Relaxed crystal structures

NaSnP (P63mc), relaxed in optB86b-vdW:
{"group": "P6_3mc", "cell": {"a": 3.909, "c": 11.533}, "sites": [["Na", "2b", "1/3", "2/3", 0], ["Sn", "2a", 0, 0, 0.2209], ["P", "2b", "1/3", "2/3", 0.3364]]}

KSnAs (P63mc), relaxed in optB86b-vdW:
{"group": "P6_3mc", "cell": {"a": 4.147, "c": 12.617}, "sites": [["K", "2b", "1/3", "2/3", 0], ["Sn", "2a", 0, 0, 0.2177], ["As", "2b", "1/3", "2/3", 0.3233]]}

LiYSn (P63mc), relaxed in optB86b-vdW:
{"group": "P6_3mc", "cell": {"a": 4.657, "c": 7.264}, "sites": [["Y", "2a", 0, 0, 0.25], ["Sn", "2b", "1/3", "2/3", 0.4903], ["Li", "2b", "1/3", "2/3", 0.025]]}

SrMgSn (P63mc), relaxed in optB86b-vdW:
{"group": "P6_3mc", "cell": {"a": 5.009, "c": 8.049}, "sites": [["Sr", "2a", 0, 0, 0.25], ["Sn", "2b", "1/3", "2/3", 0.462], ["Mg", "2b", "1/3", "2/3", 0.0351]]}

BaCaSn (P63/mmc), relaxed in optB86b-vdW:
{"group": "P6_3/mmc", "cell": {"a": 5.538, "c": 8.053}, "sites": [["Ba", "2a", 0, 0, 0], ["Ca", "2c", "1/3", "2/3", 0.25], ["Sn", "2d", "1/3", "2/3", 0.75]]}

CsSnAs (P63mc), relaxed in optB86b-vdW:
{"group": "P6_3mc", "cell": {"a": 4.234, "c": 13.739}, "sites": [["Cs", "2b", "1/3", "2/3", 0], ["Sn", "2a", 0, 0, 0.2225], ["As", "2b", "1/3", "2/3", 0.3169]]}

ScCuSn (P63mc), relaxed in optB86b-vdW:
{"group": "P6_3mc", "cell": {"a": 4.382, "c": 6.819}, "sites": [["Sc", "2a", 0, 0, 0.25], ["Sn", "2b", "1/3", "2/3", 0.4811], ["Cu", "2b", "1/3", "2/3", 0.0803]]}

NaYSn (P63/mmc), relaxed in optB86b-vdW:
{"group": "P6_3/mmc", "cell": {"a": 5.363, "c": 6.35}, "sites": [["Na", "2a", 0, 0, 0], ["Y", "2c", "1/3", "2/3", 0.25], ["Sn", "2d", "1/3", "2/3", 0.75]]}

RbSnAs (P63mc), relaxed in optB86b-vdW:
{"group": "P6_3mc", "cell": {"a": 4.196, "c": 13.188}, "sites": [["Rb", "2b", "1/3", "2/3", 0], ["Sn", "2a", 0, 0, 0.22], ["As", "2b", "1/3", "2/3", 0.3195]]}

CsSnP (P63mc), relaxed in optB86b-vdW:
{"group": "P6_3mc", "cell": {"a": 4.098, "c": 13.707}, "sites": [["Cs", "2b", "1/3", "2/3", 0], ["Sn", "2a", 0, 0, 0.2287], ["P", "2b", "1/3", "2/3", 0.3198]]}

CsSnSb (P63mc), relaxed in optB86b-vdW:
{"group": "P6_3mc", "cell": {"a": 4.496, "c": 14.018}, "sites": [["Cs", "2b", "1/3", "2/3", 0], ["Sn", "2a", 0, 0, 0.2074], ["Sb", "2b", "1/3", "2/3", 0.3069]]}
